Relaxed structures from a DFT study of a free-standing (001) film of 6 cation layers cut from polar orthorhombic (Pca21) HfO2; polar axis c, 1×2 cell, with 2 × (OH⁻ added on the positive face and H⁺ added on the negative face), doped with 1 N for O and 1 F for O per 52 Å² cell

They can include metastable forms, forms that only their symmetry keeps from distorting, and reference structures, such as a clean host or a free molecule. Many lattices were held, and may come from another functional. Learned potentials proposed many of the starting structures, and made any amorphous part.

A film (1 F, 4 H, 24 Hf, 1 N and 48 O atoms), relaxed in r2SCAN+rVV10:
78
Lattice="5.0147 0 0 0 10.4495 0 0 0 30.3" pbc="T T F"
H 1.511 1.929 6.984
O 2.13 1.297 7.38
O 2.677 4.155 7.433
H 3.439 4.774 7.385
O 4.635 5.989 8.057
O 0.573 8.613 8.128
O 0.269 3.222 8.27
O 4.348 0.615 8.685
Hf 3.502 2.462 8.678
Hf 1.167 4.91 8.727
Hf 1.162 10.416 8.765
Hf 4.025 7.695 8.872
O 2.346 6.513 9.718
O 2.751 9.162 9.733
O 2.151 1.351 9.976
O 2.666 3.878 9.969
O 0.395 4.639 10.65
O 4.684 7.207 10.654
O 0.46 9.806 10.707
O 4.487 2.123 10.789
Hf 3.689 0.268 11.084
Hf 1.494 8.059 11.129
Hf 3.608 5.37 11.183
Hf 1.298 2.805 11.273
O 2.818 9.204 12.347
O 2.295 1.353 12.434
O 2.325 6.602 12.37
O 2.714 4.005 12.469
O 4.632 5.871 13.044
O 4.642 0.656 13.062
O 0.497 8.462 13.057
O 0.432 3.289 13.173
Hf 1.368 10.269 13.646
Hf 3.68 2.424 13.676
Hf 1.348 5.081 13.734
Hf 3.754 7.669 13.655
O 2.318 1.242 14.916
O 2.368 6.476 14.923
O 2.793 9.08 14.94
O 2.759 3.867 14.97
O 4.65 1.952 15.53
O 4.713 7.139 15.49
O 0.44 9.788 15.519
O 0.434 4.599 15.639
Hf 3.705 0.176 16.156
Hf 1.368 2.783 16.179
Hf 3.69 5.437 16.232
Hf 1.392 8.002 16.16
O 2.345 1.378 17.389
O 2.761 3.994 17.477
O 2.34 6.631 17.464
O 2.771 9.235 17.592
O 4.721 0.748 17.921
O 0.371 8.456 17.891
O 0.416 3.3 18.085
O 4.634 5.97 18.187
Hf 3.695 2.403 18.626
Hf 1.356 5.089 18.686
Hf 1.281 10.221 18.668
Hf 3.727 7.781 18.892
O 2.297 1.242 19.834
O 2.757 3.773 19.966
O 2.336 6.372 19.959
O 4.831 9.512 19.988
O 2.36 9.149 20.382
O 4.709 1.79 20.633
O 0.34 4.452 20.665
O 4.566 7.068 20.786
Hf 1.466 2.634 21.148
Hf 3.601 5.279 21.08
Hf 3.598 0.215 21.324
Hf 0.822 8.377 21.5
O 2.309 1.338 22.389
N 2.546 4.202 22.638
F 1.937 7.138 22.614
O 4.745 9.588 22.565
H 1.958 4.846 23.164
H 2.985 3.583 23.316

A film (1 F, 4 H, 24 Hf, 1 N and 48 O atoms), relaxed in r2SCAN+rVV10:
78
Lattice="5.0147 0 0 0 10.4495 0 0 0 30.5" pbc="T T F"
H 1.528 1.925 7.021
O 2.147 1.292 7.414
H 3.457 4.768 7.419
O 2.696 4.149 7.468
O 4.654 5.984 8.09
O 0.59 8.608 8.162
O 0.287 3.216 8.305
O 4.365 0.608 8.717
Hf 3.521 2.456 8.713
Hf 1.185 4.904 8.762
Hf 1.18 10.41 8.799
Hf 4.042 7.689 8.906
O 2.365 6.506 9.751
O 2.768 9.156 9.766
O 2.169 1.344 10.012
O 2.685 3.871 10.005
O 0.413 4.633 10.684
O 4.702 7.201 10.688
O 0.477 9.8 10.74
O 4.506 2.116 10.822
Hf 3.707 0.263 11.119
Hf 3.626 5.364 11.218
Hf 1.511 8.053 11.163
Hf 1.315 2.799 11.307
O 2.343 6.596 12.403
O 2.835 9.2 12.379
O 2.313 1.348 12.473
O 2.732 3.999 12.507
O 4.66 0.65 13.099
O 4.65 5.865 13.077
O 0.515 8.458 13.093
O 0.446 3.283 13.204
Hf 3.698 2.417 13.714
Hf 3.771 7.664 13.687
Hf 1.388 10.264 13.682
Hf 1.363 5.072 13.769
O 2.336 1.237 14.96
O 2.774 3.855 15.014
O 2.383 6.468 14.954
O 2.811 9.076 14.97
O 4.728 7.132 15.519
O 4.673 1.946 15.566
O 0.459 9.784 15.557
O 0.448 4.585 15.669
Hf 3.728 0.175 16.196
Hf 1.385 2.778 16.224
Hf 1.41 7.994 16.186
Hf 3.706 5.426 16.263
O 2.366 1.383 17.44
O 2.765 3.995 17.534
O 2.362 6.629 17.495
O 2.796 9.229 17.609
O 0.395 8.458 17.919
O 4.733 0.748 17.972
O 0.419 3.289 18.145
O 4.665 5.956 18.167
Hf 3.698 2.409 18.704
Hf 1.354 5.065 18.744
Hf 1.313 10.228 18.688
Hf 3.749 7.748 18.878
O 2.32 1.216 19.891
O 2.721 3.777 20.042
O 2.352 6.375 19.965
O 4.941 9.511 20.051
O 2.455 9.098 20.387
O 4.728 1.751 20.688
O 4.649 7.011 20.721
O 0.293 4.435 20.828
Hf 1.473 2.592 21.221
Hf 3.515 5.344 21.22
Hf 3.645 0.152 21.37
Hf 0.911 8.278 21.464
O 2.305 1.236 22.417
F 2.553 4.052 22.541
N 2.442 6.943 22.639
O 4.742 9.375 22.579
H 3.135 7.611 22.993
H 2.073 6.498 23.479

A film (1 F, 4 H, 24 Hf, 1 N and 48 O atoms), relaxed in r2SCAN+rVV10:
78
Lattice="5.0147 0 0 0 10.4495 0 0 0 30.4" pbc="T T F"
H 1.498 1.875 7.008
O 2.12 1.242 7.397
O 2.671 4.097 7.447
H 3.433 4.716 7.401
O 4.63 5.931 8.077
O 0.572 8.551 8.15
O 0.265 3.164 8.292
O 4.342 0.554 8.684
Hf 3.498 2.401 8.693
Hf 1.165 4.853 8.745
Hf 1.155 10.357 8.781
Hf 4.018 7.637 8.891
O 2.341 6.455 9.729
O 2.746 9.104 9.754
O 2.149 1.287 9.997
O 2.663 3.819 9.981
O 0.394 4.582 10.674
O 4.677 7.148 10.674
O 0.448 9.75 10.721
O 4.484 2.056 10.803
Hf 3.68 0.208 11.108
Hf 1.483 8.004 11.145
Hf 3.602 5.31 11.199
Hf 1.294 2.743 11.286
O 2.315 6.545 12.372
O 2.802 9.149 12.364
O 2.286 1.292 12.466
O 2.712 3.938 12.473
O 4.631 0.591 13.097
O 4.61 5.819 13.082
O 0.482 8.413 13.085
O 0.42 3.224 13.176
Hf 3.681 2.358 13.704
Hf 1.342 5.022 13.728
Hf 3.73 7.626 13.676
Hf 1.364 10.212 13.679
O 2.328 6.443 14.916
O 2.76 9.036 14.943
O 2.31 1.185 14.963
O 2.753 3.81 14.953
O 4.668 7.129 15.547
O 4.642 1.893 15.591
O 0.432 4.531 15.605
O 0.419 9.739 15.591
Hf 3.691 0.122 16.212
Hf 1.378 2.735 16.199
Hf 3.683 5.357 16.183
Hf 1.372 7.972 16.208
O 2.318 6.541 17.414
O 2.337 1.326 17.469
O 2.761 3.934 17.45
O 2.76 9.152 17.501
O 4.643 5.875 18.044
O 4.662 0.617 18.109
O 0.421 3.21 18.063
O 0.441 8.444 18.147
Hf 3.717 2.405 18.7
Hf 1.341 5.028 18.68
Hf 3.665 7.578 18.745
Hf 1.375 10.243 18.738
O 2.718 3.809 19.908
O 2.338 1.243 19.975
N 2.259 6.41 19.956
O 2.818 9.089 20.073
O 0.26 4.447 20.591
O 0.456 9.72 20.592
O 4.704 1.878 20.696
O 4.623 7.081 20.706
Hf 1.365 7.866 21.042
Hf 3.734 0.174 21.179
Hf 1.493 2.839 21.208
Hf 3.505 5.313 21.206
O 2.48 4.106 22.411
O 2.279 1.256 22.45
O 2.429 7.062 22.58
F 3.887 9.574 22.853
H 2.983 7.664 23.097
H 2.443 1.355 23.392

A film (1 F, 4 H, 24 Hf, 1 N and 48 O atoms), relaxed in r2SCAN+rVV10:
78
Lattice="5.0147 0 0 0 10.4495 0 0 0 30.5" pbc="T T F"
H 1.446 1.906 7
O 2.062 1.275 7.402
H 3.374 4.75 7.42
O 2.612 4.13 7.472
O 4.593 5.944 8.073
O 0.437 8.623 8.067
O 0.2 3.181 8.301
Hf 3.423 2.454 8.698
O 4.258 0.6 8.761
Hf 1.105 4.869 8.786
Hf 1.077 10.374 8.767
Hf 3.964 7.641 8.888
O 2.66 9.119 9.699
O 2.295 6.471 9.75
O 2.075 1.322 9.999
O 2.63 3.835 10.022
O 0.344 4.567 10.688
O 4.655 7.16 10.656
O 0.386 9.761 10.693
O 4.464 2.048 10.904
Hf 3.604 0.218 11.004
Hf 3.572 5.346 11.241
Hf 1.445 8.03 11.186
Hf 1.269 2.759 11.348
O 2.842 9.177 12.309
O 2.302 6.586 12.42
O 2.341 1.291 12.499
O 2.672 3.984 12.53
O 4.631 5.812 13.047
F 4.666 0.604 13.145
O 0.478 8.489 13.052
O 0.416 3.213 13.237
Hf 3.755 7.655 13.724
Hf 3.631 2.463 13.778
Hf 1.315 5.065 13.815
Hf 1.544 10.143 13.793
O 2.328 1.244 15.002
O 2.748 3.826 15.028
O 2.404 6.403 14.977
N 2.833 9.05 14.98
O 4.797 7.055 15.481
O 4.662 1.898 15.556
O 0.446 9.764 15.57
O 0.424 4.524 15.676
Hf 3.716 0.112 16.239
Hf 1.434 7.988 16.215
Hf 1.359 2.733 16.268
Hf 3.71 5.411 16.294
O 2.354 1.351 17.512
O 2.757 3.963 17.523
O 2.365 6.604 17.523
O 2.797 9.21 17.688
O 0.384 8.461 17.939
O 4.743 0.729 18.033
O 0.395 3.278 18.138
O 4.656 5.951 18.178
Hf 3.706 2.376 18.747
Hf 1.355 5.064 18.733
Hf 1.335 10.217 18.749
Hf 3.759 7.719 18.931
O 2.329 1.202 20.029
O 2.687 3.79 19.977
O 2.274 6.368 20.026
O 4.935 9.44 20.071
O 2.45 9.073 20.415
O 0.237 4.38 20.741
O 4.735 1.726 20.765
O 4.584 6.993 20.796
Hf 3.749 0.07 21.328
Hf 1.483 2.765 21.265
Hf 3.445 5.256 21.272
Hf 0.948 8.179 21.497
O 2.512 3.989 22.501
O 2.288 1.121 22.552
O 2.236 6.879 22.58
O 4.874 9.411 22.6
H 2.361 1.261 23.5
H 2.106 6.593 23.488

A film (1 F, 4 H, 24 Hf, 1 N and 48 O atoms), relaxed in r2SCAN+rVV10:
78
Lattice="5.0147 0 0 0 10.4495 0 0 0 30.4" pbc="T T F"
H 1.552 1.967 6.981
O 2.197 1.32 7.311
H 3.554 4.758 7.305
O 2.792 4.14 7.361
O 4.765 5.995 7.923
O 0.366 3.212 8.152
O 0.785 8.561 8.162
O 4.453 0.583 8.434
Hf 3.614 2.429 8.594
Hf 1.267 4.887 8.628
Hf 1.252 10.441 8.692
Hf 4.15 7.682 8.76
O 2.469 6.502 9.59
O 2.905 9.164 9.669
O 2.271 1.314 9.923
O 2.752 3.853 9.898
O 0.458 4.617 10.535
O 4.792 7.194 10.545
O 4.611 2.046 10.621
O 0.535 9.793 10.64
Hf 1.619 8.042 10.907
Hf 3.766 0.243 11.076
Hf 3.686 5.365 11.12
Hf 1.374 2.808 11.191
O 2.322 6.609 12.217
O 2.772 9.181 12.303
O 2.372 1.379 12.395
O 2.766 4.018 12.409
O 4.675 5.924 12.933
O 4.691 0.622 12.994
O 0.438 3.264 13.034
F 0.478 8.471 12.998
Hf 1.447 10.34 13.632
Hf 3.724 2.451 13.658
Hf 1.363 5.086 13.681
Hf 3.609 7.57 13.681
O 2.347 1.235 14.897
O 2.735 3.818 14.915
N 2.34 6.475 14.856
O 2.799 9.121 14.883
O 4.721 7.151 15.429
O 0.442 9.775 15.412
O 4.689 1.92 15.467
O 0.37 4.543 15.515
Hf 3.751 0.164 16.138
Hf 1.414 7.987 16.111
Hf 1.368 2.807 16.162
Hf 3.661 5.455 16.162
O 2.364 1.395 17.393
O 2.729 4.013 17.425
O 2.339 6.65 17.468
O 2.791 9.245 17.524
O 0.372 8.497 17.833
O 4.742 0.762 17.911
O 0.383 3.32 18.028
O 4.638 5.987 18.082
Hf 3.697 2.425 18.639
Hf 1.346 10.252 18.622
Hf 1.329 5.108 18.651
Hf 3.745 7.743 18.812
O 2.325 1.236 19.911
O 2.684 3.828 19.875
O 2.246 6.407 19.959
O 4.956 9.491 19.956
O 2.464 9.103 20.267
O 0.23 4.414 20.639
O 4.73 1.764 20.652
O 4.575 7.031 20.676
Hf 3.758 0.098 21.207
Hf 1.481 2.794 21.158
Hf 3.437 5.292 21.179
Hf 0.959 8.203 21.361
O 2.289 1.145 22.433
O 2.506 4.016 22.397
O 2.245 6.935 22.482
O 4.88 9.43 22.475
H 2.362 1.282 23.381
H 2.169 6.741 23.419

A film (1 F, 4 H, 24 Hf, 1 N and 48 O atoms), relaxed in r2SCAN+rVV10:
78
Lattice="5.0147 0 0 0 10.4495 0 0 0 31.1" pbc="T T F"
H 2.049 4.018 7.005
H 3.28 4.899 7.667
N 2.492 4.289 7.879
O 2.127 1.238 8.045
F 0.107 8.987 8.393
O 4.776 6.358 8.831
O 0.037 3.417 8.881
Hf 3.268 2.525 9.129
Hf 1.147 0.133 9.302
Hf 1.058 4.978 9.399
O 4.381 0.89 9.656
Hf 4.017 7.877 9.834
O 2.519 9.237 10.252
O 2.38 6.617 10.438
O 2.629 3.913 10.541
O 2.042 1.399 10.647
O 0.122 9.413 11.03
O 0.389 4.617 11.362
O 4.65 7.091 11.533
Hf 3.655 0.327 11.705
O 4.419 2.163 11.93
Hf 3.582 5.311 11.867
Hf 1.461 8.02 11.879
Hf 1.29 2.827 12.003
O 2.798 9.188 12.927
O 2.243 1.275 13.095
O 2.713 3.953 13.129
O 2.312 6.537 13.074
O 0.527 8.435 13.732
O 4.636 0.49 13.771
O 4.621 5.769 13.791
O 0.53 3.235 13.971
Hf 3.758 2.34 14.275
Hf 3.789 7.6 14.319
Hf 1.412 10.238 14.368
Hf 1.381 5.047 14.457
O 2.4 1.203 15.589
O 2.849 3.813 15.614
O 2.425 6.441 15.607
O 2.85 9.031 15.579
O 4.775 7.097 16.134
O 4.733 1.884 16.181
O 0.519 9.743 16.234
O 0.534 4.567 16.371
Hf 3.782 0.136 16.83
Hf 1.448 2.732 16.834
Hf 1.453 7.95 16.841
Hf 3.75 5.368 16.886
O 2.407 1.328 18.093
O 2.819 3.93 18.127
O 2.401 6.567 18.131
O 2.845 9.175 18.226
O 4.774 0.683 18.625
O 0.446 8.399 18.569
O 0.463 3.224 18.748
O 4.681 5.906 18.793
Hf 3.761 2.355 19.345
Hf 1.387 5.024 19.325
Hf 1.391 10.19 19.322
Hf 3.786 7.673 19.524
O 2.369 1.165 20.611
O 2.73 3.758 20.573
O 2.304 6.332 20.627
O 4.998 9.429 20.66
O 2.507 9.032 20.97
O 0.276 4.349 21.339
O 4.771 1.7 21.357
O 4.619 6.967 21.381
Hf 3.796 0.036 21.909
Hf 1.525 2.731 21.854
Hf 3.483 5.224 21.869
Hf 0.994 8.147 22.067
O 2.33 1.083 23.135
O 2.552 3.952 23.094
O 2.282 6.861 23.165
O 4.916 9.369 23.181
H 2.412 1.229 24.081
H 2.188 6.635 24.095

A film (1 F, 4 H, 24 Hf, 1 N and 48 O atoms), relaxed in r2SCAN+rVV10:
78
Lattice="5.0147 0 0 0 10.4495 0 0 0 30.4" pbc="T T F"
H 1.531 1.876 6.999
O 2.209 1.282 7.355
O 2.732 4.174 7.423
H 3.485 4.815 7.383
O 4.665 5.962 7.995
O 0.48 8.674 7.962
O 0.313 3.207 8.199
F 4.485 0.686 8.271
Hf 3.528 2.517 8.618
Hf 1.178 4.914 8.688
Hf 1.356 10.286 8.725
Hf 4.045 7.697 8.842
O 2.372 6.465 9.684
N 2.793 9.167 9.666
O 2.239 1.337 9.919
O 2.686 3.852 9.944
O 4.568 1.99 10.565
O 0.386 4.58 10.598
O 4.745 7.156 10.606
O 0.415 9.796 10.556
Hf 3.654 0.209 11.094
Hf 3.621 5.366 11.146
Hf 1.522 8.068 11.066
Hf 1.302 2.764 11.199
O 2.329 6.595 12.33
O 2.291 1.347 12.415
O 2.718 3.982 12.428
O 2.785 9.197 12.364
O 4.646 0.661 13.024
O 4.632 5.863 13.013
O 0.458 8.486 13.01
O 0.399 3.27 13.081
Hf 3.742 7.654 13.628
Hf 1.353 10.257 13.642
Hf 3.671 2.415 13.664
Hf 1.345 5.053 13.673
O 2.309 1.226 14.922
O 2.734 3.844 14.934
O 2.342 6.452 14.885
O 2.778 9.065 14.929
O 4.645 1.931 15.51
O 4.693 7.126 15.459
O 0.42 9.776 15.502
O 0.408 4.563 15.575
Hf 1.372 7.985 16.133
Hf 3.7 0.16 16.154
Hf 1.357 2.772 16.165
Hf 3.672 5.411 16.18
O 2.33 1.372 17.422
O 2.731 3.981 17.438
O 2.32 6.613 17.431
O 2.768 9.221 17.556
O 4.704 0.732 17.94
O 0.367 8.456 17.864
O 0.373 3.287 18.048
O 4.611 5.952 18.086
Hf 1.315 5.077 18.641
Hf 1.315 10.233 18.644
Hf 3.682 2.399 18.659
Hf 3.716 7.717 18.825
O 2.295 1.213 19.934
O 2.654 3.803 19.886
O 2.237 6.381 19.935
O 4.917 9.468 19.973
O 2.428 9.081 20.294
O 4.7 1.744 20.669
O 0.202 4.394 20.651
O 4.551 7.008 20.686
Hf 3.72 0.081 21.225
Hf 1.451 2.777 21.173
Hf 3.41 5.27 21.181
Hf 0.918 8.192 21.383
O 2.479 4.001 22.408
O 2.258 1.131 22.455
O 2.21 6.902 22.476
O 4.841 9.414 22.496
H 2.341 1.276 23.401
H 2.105 6.659 23.4

A film (1 F, 4 H, 24 Hf, 1 N and 48 O atoms), relaxed in r2SCAN+rVV10:
78
Lattice="5.0147 0 0 0 10.4495 0 0 0 30.6" pbc="T T F"
H 1.543 1.89 7
O 2.115 1.331 7.535
O 2.696 4.147 7.64
H 3.458 4.769 7.569
O 4.7 5.974 8.198
O 0.546 8.632 8.221
F 0.251 3.264 8.32
O 4.412 0.709 8.661
Hf 3.441 2.432 8.847
Hf 1.157 10.376 8.884
Hf 1.289 5.089 8.976
Hf 4.025 7.659 9.061
N 2.369 6.543 9.882
O 2.799 9.218 9.882
O 2.167 1.345 10.113
O 2.635 3.838 10.156
O 0.339 4.581 10.736
O 4.52 2.09 10.836
O 4.722 7.206 10.846
O 0.447 9.805 10.802
Hf 3.693 0.26 11.258
Hf 3.596 5.399 11.342
Hf 1.534 8.056 11.263
Hf 1.286 2.8 11.449
O 2.822 9.222 12.516
O 2.314 1.366 12.6
O 2.699 4.016 12.637
O 2.323 6.621 12.567
O 4.67 0.694 13.192
O 4.639 5.885 13.213
O 0.491 8.495 13.232
O 0.405 3.309 13.31
Hf 3.761 7.68 13.823
Hf 1.375 10.274 13.816
Hf 3.674 2.441 13.858
Hf 1.349 5.099 13.899
O 2.322 1.25 15.107
O 2.75 3.871 15.137
O 2.363 6.485 15.101
O 2.797 9.097 15.109
O 4.657 1.958 15.7
O 4.712 7.15 15.658
O 0.438 9.808 15.688
O 0.427 4.596 15.797
Hf 3.717 0.187 16.342
Hf 1.388 8.019 16.324
Hf 1.37 2.796 16.362
Hf 3.685 5.44 16.389
O 2.345 1.398 17.612
O 2.744 4.005 17.638
O 2.331 6.644 17.635
O 2.78 9.248 17.742
O 4.718 0.759 18.13
O 0.377 8.485 18.054
O 0.389 3.31 18.249
O 4.622 5.978 18.292
Hf 1.327 5.103 18.84
Hf 1.329 10.26 18.834
Hf 3.695 2.425 18.853
Hf 3.728 7.747 19.021
O 2.309 1.239 20.125
O 2.668 3.831 20.083
O 2.245 6.409 20.137
O 4.933 9.494 20.164
O 2.444 9.106 20.481
O 0.216 4.42 20.85
O 4.714 1.77 20.864
O 4.561 7.036 20.882
Hf 3.737 0.106 21.417
Hf 1.466 2.803 21.367
Hf 3.424 5.297 21.378
Hf 0.935 8.215 21.573
O 2.272 1.153 22.646
O 2.493 4.025 22.604
O 2.225 6.931 22.675
O 4.859 9.439 22.686
H 2.347 1.29 23.594
H 2.122 6.695 23.6

A film (1 F, 4 H, 24 Hf, 1 N and 48 O atoms), relaxed in r2SCAN+rVV10:
78
Lattice="5.0147 0 0 0 10.4495 0 0 0 30.4" pbc="T T F"
H 1.444 2.104 7.014
O 2.09 1.43 7.293
H 3.48 4.869 7.314
O 2.726 4.254 7.406
F 0.464 8.76 7.736
O 4.781 6.186 8.019
O 0.27 3.308 8.158
O 4.356 0.663 8.447
Hf 1.169 0.058 8.613
Hf 3.546 2.527 8.585
Hf 1.221 5.011 8.703
Hf 4.001 7.704 9.029
O 2.65 9.233 9.597
N 2.396 6.574 9.671
O 2.107 1.318 9.905
O 2.651 3.837 9.934
O 0.248 9.561 10.339
O 4.497 2.057 10.632
O 0.364 4.605 10.594
O 4.695 7.133 10.765
Hf 3.647 0.252 10.984
Hf 3.576 5.35 11.146
Hf 1.51 8.013 11.081
Hf 1.273 2.801 11.206
O 2.785 9.205 12.26
O 2.293 1.333 12.372
O 2.691 3.962 12.428
O 2.297 6.572 12.373
O 4.668 0.638 12.91
O 0.473 8.479 13.011
O 0.399 3.262 13.094
O 4.603 5.826 13.069
Hf 3.668 2.392 13.621
Hf 3.753 7.637 13.609
Hf 1.363 10.256 13.606
Hf 1.337 5.049 13.691
O 2.327 1.211 14.887
O 2.747 3.824 14.92
O 2.345 6.448 14.893
O 2.79 9.06 14.879
O 4.666 1.905 15.458
O 4.695 7.126 15.45
O 0.434 9.773 15.47
O 0.426 4.556 15.597
Hf 3.713 0.148 16.127
Hf 1.366 2.756 16.145
Hf 1.383 7.981 16.109
Hf 3.678 5.402 16.168
O 2.344 1.36 17.394
O 2.743 3.968 17.422
O 2.326 6.606 17.421
O 2.773 9.209 17.521
O 0.371 8.448 17.839
O 4.716 0.724 17.91
O 0.386 3.268 18.035
O 4.616 5.94 18.075
Hf 3.69 2.388 18.64
Hf 1.322 5.065 18.62
Hf 1.324 10.222 18.617
Hf 3.721 7.706 18.802
O 2.302 1.201 19.908
O 2.66 3.793 19.867
O 2.235 6.37 19.921
O 4.927 9.46 19.948
O 2.438 9.068 20.263
O 4.706 1.731 20.647
O 0.206 4.381 20.634
O 4.553 6.998 20.664
Hf 3.729 0.067 21.201
Hf 1.457 2.766 21.15
Hf 3.415 5.259 21.162
Hf 0.928 8.177 21.355
O 2.265 1.117 22.429
O 2.484 3.988 22.387
O 2.217 6.895 22.458
O 4.85 9.399 22.47
H 2.344 1.259 23.377
H 2.119 6.668 23.386
